Relaxed structures: amorphous Sn74Si11W8In7 oxide

A learned potential made each cell by melting and quenching, and DFT then relaxed it at 0 K.

A cell of the glass, with its volume free (In2O68Si4Sn24W3), relaxed in r2SCAN+rVV10:
101
Lattice="11.0221 0 0 0 11.0221 0 0 0 11.0221" pbc="T T T"
O 2.843 2.441 0.025
O 10.301 5.586 0.011
W 3.222 6.479 0.095
O 2.388 8.034 0.144
O 2.009 5.116 0.395
O 8.357 10.726 0.521
Sn 1.293 1.08 0.59
O 5.94 9.014 0.612
O 8.604 7.504 0.713
O 7.797 3.574 0.949
O 0.417 2.919 1.015
O 5.647 1.085 1.201
Sn 8.472 5.505 1.166
Sn 9.687 9.427 1.189
Sn 6.751 10.484 1.643
Sn 5.984 2.953 1.653
O 0.169 10.779 1.818
In 2.494 3.714 1.855
O 6.568 5.947 1.907
O 3.666 6.454 1.93
O 10.959 8.206 2.29
O 2.204 1.742 2.408
O 4.524 4.096 2.397
O 9.57 4.764 2.687
O 8.387 9.369 2.794
O 2.861 10.321 2.893
W 5.16 6.125 3.129
In 0.107 6.328 3.131
Sn 1.056 9.576 3.344
O 5.634 7.863 3.449
O 6.985 2.679 3.459
O 1.391 4.719 3.48
Si 2.709 0.776 3.602
O 6.142 10.795 3.58
Sn 8.897 3.293 3.883
O 8.924 1.29 4.225
O 9.456 6.781 4.326
O 1.352 7.689 4.281
O 3.877 1.466 4.429
O 6.073 5.206 4.373
O 3.712 6.348 4.42
O 1.386 0.459 4.55
O 10.848 2.946 4.611
Sn 8.949 8.711 4.602
O 10.516 9.945 4.696
Sn 5.317 9.328 4.808
Si 1.027 4.029 4.945
Sn 6.653 1.228 4.997
O 3.358 8.951 5.033
Si 2.756 7.454 5.091
Sn 10.594 0.919 5.285
O 7.253 9.143 5.487
O 8.425 4.221 5.596
O 2.252 3.378 5.673
O 5.606 2.767 5.879
O 0.367 5.247 5.874
O 5.352 10.997 5.996
Sn 9.365 5.991 6.238
Sn 6.323 4.618 6.304
Sn 3.677 2.174 6.367
O 7.846 1.181 6.598
O 9.294 8.077 6.575
O 7.42 6.295 6.661
O 2.448 6.983 6.651
O 5.181 8.435 6.691
O 4.664 5.436 6.866
O 10.853 1.478 7.114
O 3.089 0.545 7.325
Sn 7.329 8.201 7.395
Sn 1.243 5.817 7.848
Sn 4.57 10.315 7.788
Sn 4.248 7.04 7.885
O 3.837 3.211 8.057
O 10.131 5.848 8.091
O 6.884 3.897 8.166
O 6.612 9.863 8.298
O 0.752 10.344 8.285
Sn 7.491 0.592 8.457
Si 10.809 0.586 8.499
O 9.322 0.011 8.749
O 1.173 4.063 8.684
O 3.464 8.884 8.678
O 6.013 7.319 8.751
O 0.81 7.507 8.859
O 5.335 0.799 8.962
O 2.987 6.125 9.183
O 8.324 8.037 9.218
O 9.248 3.642 9.568
Sn 1.634 9.248 9.644
Sn 4.225 2.278 9.694
Sn 10.024 7.196 9.737
O 0.237 1.563 9.782
W 7.464 3.668 9.823
O 7.448 1.852 9.971
Sn 0.107 3.726 10.266
O 7.512 5.56 10.358
Sn 6.759 7.564 10.585
O 10.748 8.9 10.604
O 5.559 3.491 10.655
O 2.359 10.745 10.711
O 4.978 6.498 10.804

A cell of the glass, with its volume free (In2O67Si4Sn25W2), relaxed in r2SCAN+rVV10:
100
Lattice="11.0071 0 0 0 11.0071 0 0 0 11.0071" pbc="T T T"
O 2.288 8.324 0.385
O 9.233 4.647 0.501
O 9.969 9.47 0.464
O 10.113 1.95 0.712
O 4.057 3.938 0.869
O 6.887 8.917 0.962
Sn 5.992 4.569 1.328
Sn 6.79 0.817 1.358
O 6.944 6.322 1.405
O 1.822 2.006 1.503
Sn 8.97 6.448 1.568
O 7.238 2.873 1.709
O 0.024 6.908 1.744
Sn 9.22 3.16 1.967
O 1.226 4.552 1.964
O 0.906 10.075 2.004
O 5.219 0.219 2.311
O 8.497 0.351 2.272
O 4.65 8.349 2.376
Sn 2.975 3.613 2.459
In 2.552 8.695 2.51
Sn 9.828 9.845 2.518
O 8.577 8.075 2.616
Si 0.979 5.967 2.7
W 6.409 8.116 2.655
O 9.025 5 2.93
Sn 1.562 0.683 3.014
O 5.133 4.411 3.127
O 2.331 6.741 3.084
O 3.402 1.953 3.555
O 10.621 0.467 3.75
O 2.859 10.367 3.721
O 6.762 9.452 3.778
O 9.802 2.927 3.948
O 6.321 6.794 3.91
O 10.666 8.762 3.989
Sn 4.6 0.245 4.17
O 2.635 4.358 4.301
O 0.355 5.769 4.262
Si 10.551 1.719 4.798
O 1.18 1.951 4.769
Sn 9.529 5.049 4.857
O 6.419 0.789 4.983
Sn 5.751 5.086 5.002
O 7.662 4.864 5.444
Sn 2.148 6.029 5.444
Si 9.875 8.504 5.364
Sn 2.933 2.775 5.526
O 9.138 7.01 5.459
O 4.856 9.726 5.51
O 4.184 6.147 5.576
O 2.486 8 5.573
O 8.825 9.702 5.646
O 4.943 3.372 5.702
Sn 6.899 9.897 5.872
O 3.845 1.072 6.02
O 9.996 1.559 6.282
Sn 4.341 8.016 6.347
O 10.174 4.115 6.479
Sn 5.744 1.786 6.632
O 6.45 8.068 6.607
O 10.964 8.478 6.554
O 7.581 2.622 6.808
O 2.116 4.08 6.768
In 7.815 6.468 7.147
O 6.009 5.424 7.288
O 1.29 6.311 7.387
O 6.475 0.08 7.534
W 9.161 2.853 7.535
Si 0.199 7.51 7.795
O 9.834 6.633 8.113
O 3.987 7.56 8.262
O 5.013 1.986 8.484
O 8.519 4.31 8.536
Sn 1.757 4.653 8.677
O 9.183 1.59 8.806
O 3.73 4.761 9
O 0.714 8.44 9.008
O 8.819 9.432 8.952
O 0.006 3.569 9.135
Sn 5.345 6.003 9.076
O 7.257 6.75 9.226
Sn 5.596 0.168 9.405
O 5.872 9.193 9.516
Sn 9.828 5.28 9.688
O 3.686 10.508 9.699
O 2.386 2.846 9.778
O 0.422 0.366 9.887
Sn 4.396 3.084 10.041
Sn 9.507 10.958 10
O 0.755 5.898 10.084
Sn 3.884 8.585 10.051
Sn 7.614 8.45 10.167
O 6.022 4.353 10.31
O 7.53 0.261 10.554
Sn 0.805 2.099 10.675
O 4.71 6.924 10.744
O 9.389 7.13 10.702
Sn 0.38 7.979 10.881
O 5.322 1.499 10.976

A cell of the glass, with its volume free (In2O66Si3Sn24W3), relaxed in r2SCAN+rVV10:
98
Lattice="10.8214 0 0 0 10.8214 0 0 0 10.8214" pbc="T T T"
O 1.838 0.35 0.1
O 1.562 5.84 0.331
O 7.077 0.86 0.478
Sn 3.515 10.106 0.649
Sn 2.925 2.22 0.663
O 8.855 3.79 0.7
Sn 7.225 9.742 0.701
In 5.714 4.733 0.772
O 1.166 3.095 1.136
O 10.331 0.81 1.185
O 0.59 8.961 1.167
O 3.695 4.058 1.316
O 9.697 6.13 1.655
O 5.318 9.791 1.672
O 7.377 7.986 1.844
Sn 1.861 4.868 2.04
O 3.446 0.958 2.089
O 6.769 4.735 2.545
O 2.951 9.299 2.462
O 8.102 10.25 2.531
Sn 8.899 4.496 2.595
Sn 9.72 0.624 3.039
Sn 1.298 8.355 3.035
O 1.895 6.52 3.107
O 8.527 2.311 3.188
O 0.08 4.309 3.253
W 7.181 8.74 3.493
Sn 4.366 10.6 3.473
O 2.417 3.688 3.645
O 10.698 9.731 3.572
O 0.547 1.629 3.809
O 5.401 1.748 3.752
O 5.736 7.773 4.005
O 6.294 10.252 4.249
O 8.619 5.404 4.329
Sn 7.241 1.453 4.575
W 0.701 3.195 4.602
Sn 6.713 5.076 4.562
Sn 3.923 2.757 4.706
O 8.449 8.351 4.693
O 3.185 0.86 4.783
O 4.748 4.565 4.796
O 9.014 0.361 4.946
O 3.642 9.276 4.987
O 1.013 8.258 5.088
O 7.088 3.296 5.513
Sn 10.054 9.395 5.545
O 10.09 3.048 5.698
O 2.083 2.874 5.844
O 3.326 6.543 5.846
Sn 4.83 7.933 5.95
O 6.144 6.333 5.999
O 0.59 5.17 6.242
Sn 2.583 10.479 6.287
O 0.511 10.777 6.392
O 6.783 0.928 6.454
Sn 1.466 6.911 6.516
O 4.491 2.812 6.774
Sn 4.622 5.136 6.842
O 10.195 7.862 6.924
O 5.302 9.519 7.018
O 8.73 5.656 7.408
O 2.415 8.783 7.359
Sn 6.648 2.699 7.458
Sn 10.07 4.218 7.461
O 8.919 10.256 7.466
Sn 10.074 1.088 7.603
Sn 2.629 2.646 7.828
O 2.902 4.725 7.826
O 7.552 7.934 7.838
Sn 6.938 10.128 7.847
O 2.846 0.702 7.908
O 8.711 2.635 7.89
O 4.682 6.988 7.915
Si 9.025 7.184 7.871
O 0.564 2.625 7.951
O 6.075 4.49 8.071
O 1.765 6.899 8.675
O 6.417 1.107 8.83
Si 2.094 8.503 8.949
Sn 6.121 7.09 9.243
O 0.734 9.334 9.285
O 9.6 7.215 9.38
O 10.387 4.47 9.467
O 10.326 0.89 9.575
O 2.797 3.226 9.748
Sn 2.821 5.382 9.751
O 6.365 9.106 9.78
O 3.247 8.732 10.045
Si 5.957 1.521 10.371
O 5.893 3.092 10.435
O 4.612 6.082 10.376
O 4.417 0.938 10.526
O 7.237 5.98 10.464
Sn 9.274 5.729 10.621
In 10.388 2.669 10.678
O 9.114 9.587 10.729
W 0.006 10.179 10.799

A cell of the glass, with its volume free (In2O68Si4Sn24W3), relaxed in r2SCAN+rVV10:
101
Lattice="10.913 0 0 0 10.913 0 0 0 10.913" pbc="T T T"
O 0.114 5.098 0.198
O 10.828 10.228 0.235
Sn 3.832 10.31 0.449
O 2.368 1.22 0.522
O 9.597 7.45 0.464
O 7.266 10.41 0.453
Sn 0.309 1.231 0.595
Sn 2.457 5.246 0.569
O 4.854 8.57 0.611
O 3.848 3.628 0.807
Sn 8.067 8.661 0.778
O 7.094 3.435 0.874
O 5.192 1.099 1.035
Sn 7.385 1.348 1.07
Si 10.678 6.469 1.09
O 1.364 6.948 1.243
O 9.391 1.7 1.354
O 4.167 6.108 1.441
Sn 5.531 4.587 1.487
O 7.005 7.293 1.654
O 0.585 2.516 2.146
O 3.426 10.557 2.407
O 1.995 4.749 2.488
Sn 5.223 7.516 2.476
O 8.839 9.49 2.459
Sn 4.151 1.568 2.689
O 10.356 6.112 2.688
O 5.33 3.163 2.95
O 7.671 1.546 3.191
Si 1.51 3.389 3.185
O 6.013 5.616 3.201
Sn 9.616 2.444 3.319
O 8.401 4.202 3.3
In 1.614 6.918 3.387
O 0.294 8.641 3.352
O 3.474 7.92 3.481
O 5.815 9.102 3.619
O 2.736 2.498 3.745
O 10.231 0.43 3.85
W 9.822 9.568 3.966
Sn 9.018 5.919 4.189
O 0.365 3.519 4.334
Sn 6.5 4.01 4.347
Sn 3.895 9.736 4.295
O 4.539 0.748 4.478
O 8.525 7.809 4.487
O 1.983 10.115 4.865
O 8.058 10.177 5.042
O 1.81 5.894 5.074
Sn 7.659 1.138 5.253
O 8.99 2.617 5.309
O 5.559 7.028 5.398
Sn 6.807 8.636 5.38
O 6.241 2.421 5.485
O 4.799 4.333 5.716
O 7.488 5.215 5.656
O 10.519 9.29 5.771
In 3.801 2.152 5.917
O 10.021 5.401 5.855
O 4.944 9.453 6.055
Sn 1.004 4.525 6.196
W 1.153 10.13 6.508
W 4.979 5.88 6.627
O 0.066 0.727 6.674
O 2.398 3.265 6.794
Sn 8.774 4.093 6.865
O 2.708 0.199 7.08
O 3.349 6.298 7.079
O 1.827 8.54 7.12
O 5.043 1.125 7.219
O 7.452 8.365 7.219
O 8.165 1.039 7.288
O 10.574 3.345 7.432
O 7.111 3.48 7.823
Sn 4.341 10.215 7.846
O 0.966 5.532 8.079
O 5.843 6.036 8.185
Sn 9.878 0.65 8.351
Sn 6.513 1.518 8.417
Sn 2.121 7.158 8.523
Si 7.512 9.194 8.589
O 6.31 10.325 8.584
O 4.124 8.376 8.668
O 0.617 10.33 8.657
O 8.905 9.91 8.983
O 9.003 4.701 9.068
Sn 0.069 4.128 9.29
O 5.298 2.912 9.427
O 4.07 0.417 9.61
O 0.583 7.871 9.582
O 10.666 2.009 9.715
Sn 7.234 4.008 9.805
O 7.122 8.129 9.808
O 7.778 1.869 9.929
O 3.298 6.244 9.902
O 1.972 3.692 10.023
Sn 5.21 7.211 9.959
Si 0.821 9.412 10.032
Sn 3.539 2.36 10.174
O 2.341 9.371 10.539
O 6.129 5.501 10.636

A cell of the glass, with its volume free (In4O66Si3Sn24W2), relaxed in r2SCAN+rVV10:
99
Lattice="10.8952 0 0 0 10.8952 0 0 0 10.8952" pbc="T T T"
Sn 9.671 7.421 0.148
Sn 10.806 1.319 0.178
O 7.774 8.455 0.434
O 4.443 1.294 0.455
Sn 3.774 5.819 0.531
O 0.023 8.962 0.485
O 5.554 6.736 0.597
Sn 5.656 2.806 0.779
O 10.506 3.253 0.779
O 1.711 1.718 1.006
O 9.051 5.838 1.059
O 7.58 3.283 1.264
O 2.656 7.397 1.273
Sn 1.417 3.764 1.482
Sn 6.575 9.681 1.547
Sn 3.133 0.291 1.559
O 9.944 0.373 1.646
O 3.355 4.284 1.986
O 0.746 5.456 2.228
O 4.633 9.766 2.18
Sn 10.769 9.665 2.453
O 1.838 9.909 2.459
O 7.389 0.093 2.77
O 5.533 3.048 2.833
O 10.525 7.701 2.805
O 7.16 8.206 3.041
In 3.155 8.298 3.116
O 4.716 6.868 3.165
O 3.413 1.335 3.289
O 1.427 3.105 3.438
In 7.527 3.492 3.362
O 9.591 3.718 3.423
Si 0.502 6.482 3.396
Sn 3.745 3.351 3.758
W 6.263 7.01 3.993
O 7.108 5.425 4.094
O 1.837 6.943 4.237
O 10.036 9.973 4.234
Sn 8.459 0.203 4.434
W 10.862 3.256 4.587
O 10.681 5.64 4.662
O 10.379 1.623 4.848
O 7.647 2.002 4.844
O 3.88 4.985 4.8
O 3.007 9.463 4.853
Sn 3.596 0.433 5.066
O 5.568 0.2 5.354
O 5.913 7.857 5.534
O 3.947 2.374 5.653
O 1.421 3.652 5.85
Sn 2.466 5.543 6.011
O 8.011 9.915 6.055
Si 10.168 5.731 6.222
O 9.755 4.104 6.272
O 9.093 6.886 6.407
O 2.136 0.597 6.454
In 6.235 2.018 6.456
O 3.058 7.306 6.632
Sn 6.07 9.63 6.645
In 1.963 9.284 6.675
O 5.71 3.879 7.015
O 0.636 5.96 7.124
O 10.426 1.127 7.298
Sn 2.527 2.462 7.384
O 10.763 9.385 7.393
O 4.214 9.585 7.391
Sn 8.869 8.515 7.545
O 7.982 2.216 7.698
O 2.892 4.555 7.805
O 6.111 0.343 8.039
Sn 9.839 2.897 7.991
O 6.941 8.462 8.003
Sn 3.993 7.731 8.348
Si 10.469 10.773 8.281
O 0.939 3.024 8.55
O 5.465 6.35 8.529
O 3.77 1.579 8.641
O 2.195 8.82 8.661
O 8.942 10.34 8.787
Sn 5.819 4.342 8.863
O 9.964 4.585 9.146
Sn 1.19 5.129 9.056
O 8.793 7.4 9.247
Sn 7.588 0.942 9.294
Sn 4.516 10.82 9.514
O 0.503 0.151 9.57
O 2.985 6.642 9.697
O 6.433 2.541 9.812
O 7.374 5.173 9.81
O 5.039 8.8 9.77
Sn 6.7 7.324 9.905
O 9.21 2.026 9.952
O 0.469 6.818 10.04
Sn 1.834 8.329 10.543
O 4.737 4.227 10.579
O 2.089 4.574 10.722
O 2.92 10.136 10.745
O 6.513 10.852 10.72
Sn 8.848 4.213 10.865

A cell of the glass, with its volume free (In2O66Si3Sn24W3), relaxed in r2SCAN+rVV10:
98
Lattice="10.933 0 0 0 10.933 0 0 0 10.933" pbc="T T T"
In 3.945 4.188 0.094
O 8.384 6.607 0.062
O 7.549 1.071 0.239
O 0.389 2.296 0.157
O 9.634 9.948 0.15
O 4.665 6.163 0.283
O 2.12 7.43 0.607
O 10.891 5.058 0.766
O 3.549 9.755 0.863
Sn 6.593 2.664 1.204
Sn 4.181 7.9 1.198
O 0.62 10.909 1.538
Si 0.798 1.68 1.585
O 8.302 3.689 1.564
O 2.589 4.629 1.732
Sn 9.131 5.722 1.656
O 5.101 3.888 1.896
Sn 1.273 6.137 1.934
O 10.516 7.322 2.001
O 2.436 1.572 2.087
O 5.615 8.456 2.331
O 8.368 9.059 2.252
Sn 10.283 9.352 2.284
Sn 2.444 10.4 2.276
O 5.781 1.507 2.739
O 10.911 2.21 2.829
O 3.287 6.94 2.872
O 8.221 1.163 3.093
Sn 4.052 5.05 3.144
O 7.861 6.289 3.144
O 1.462 8.882 3.125
O 9.994 4.756 3.296
Sn 9.165 2.915 3.366
Sn 7.13 8.188 3.442
Sn 3.967 1.866 3.686
O 3.743 10.769 3.712
O 1.302 5.977 3.996
O 10.187 10.361 3.992
O 7.298 3.371 4.171
O 5.538 5.922 4.163
W 6.986 0.882 4.439
O 3.658 3.625 4.4
O 6.804 10.067 4.388
Sn 2.193 7.752 4.744
Sn 7.437 5.208 4.929
Sn 10.902 4.873 5.111
O 4.151 8.5 5.128
O 5.286 1.193 5.215
O 1.098 3.215 5.281
O 9.566 3.259 5.432
O 7.022 7.637 5.414
O 2.704 1.268 5.485
O 0.268 7.903 5.527
O 9.211 5.905 5.729
Sn 10.891 9.95 5.735
Sn 3.821 10.455 5.802
O 8.032 1.012 5.909
O 3.191 6.236 5.94
Sn 5.123 6.862 5.923
O 1.973 9.621 5.886
O 0.018 0.907 6.512
O 6.201 5.106 6.549
W 1.595 2.181 6.685
O 9.349 9.125 6.788
O 0.625 5.638 6.9
Sn 9.33 2.142 7.146
Sn 10.133 7.152 7.11
O 2.604 3.557 7.265
In 7.401 8.747 7.357
O 4.748 10.194 7.51
Sn 2.532 5.457 7.719
O 5.671 7.671 7.668
O 7.828 3.08 7.89
O 4.813 2.362 7.953
O 0.15 2.914 8.041
O 2.498 1.149 8.055
O 8.435 7.003 8.235
Sn 6.092 3.802 8.295
O 3.151 7.252 8.533
O 4.387 5.012 8.625
O 9.326 0.866 8.85
O 10.79 7.769 8.858
Si 3.644 1.915 8.988
O 7.39 9.81 9.182
O 9.482 4.787 9.337
O 6.81 5.477 9.339
Sn 5.142 6.736 9.336
O 2.037 9.624 9.413
Sn 3.949 9.97 9.359
O 1.571 5.412 9.515
Si 8.387 5.953 9.513
Sn 1.568 7.735 9.673
O 2.797 2.992 9.881
Sn 0.274 3.928 9.929
O 4.271 0.823 10.028
W 8.479 10.882 10.121
O 5.041 8.525 10.232
O 5.805 3.234 10.389
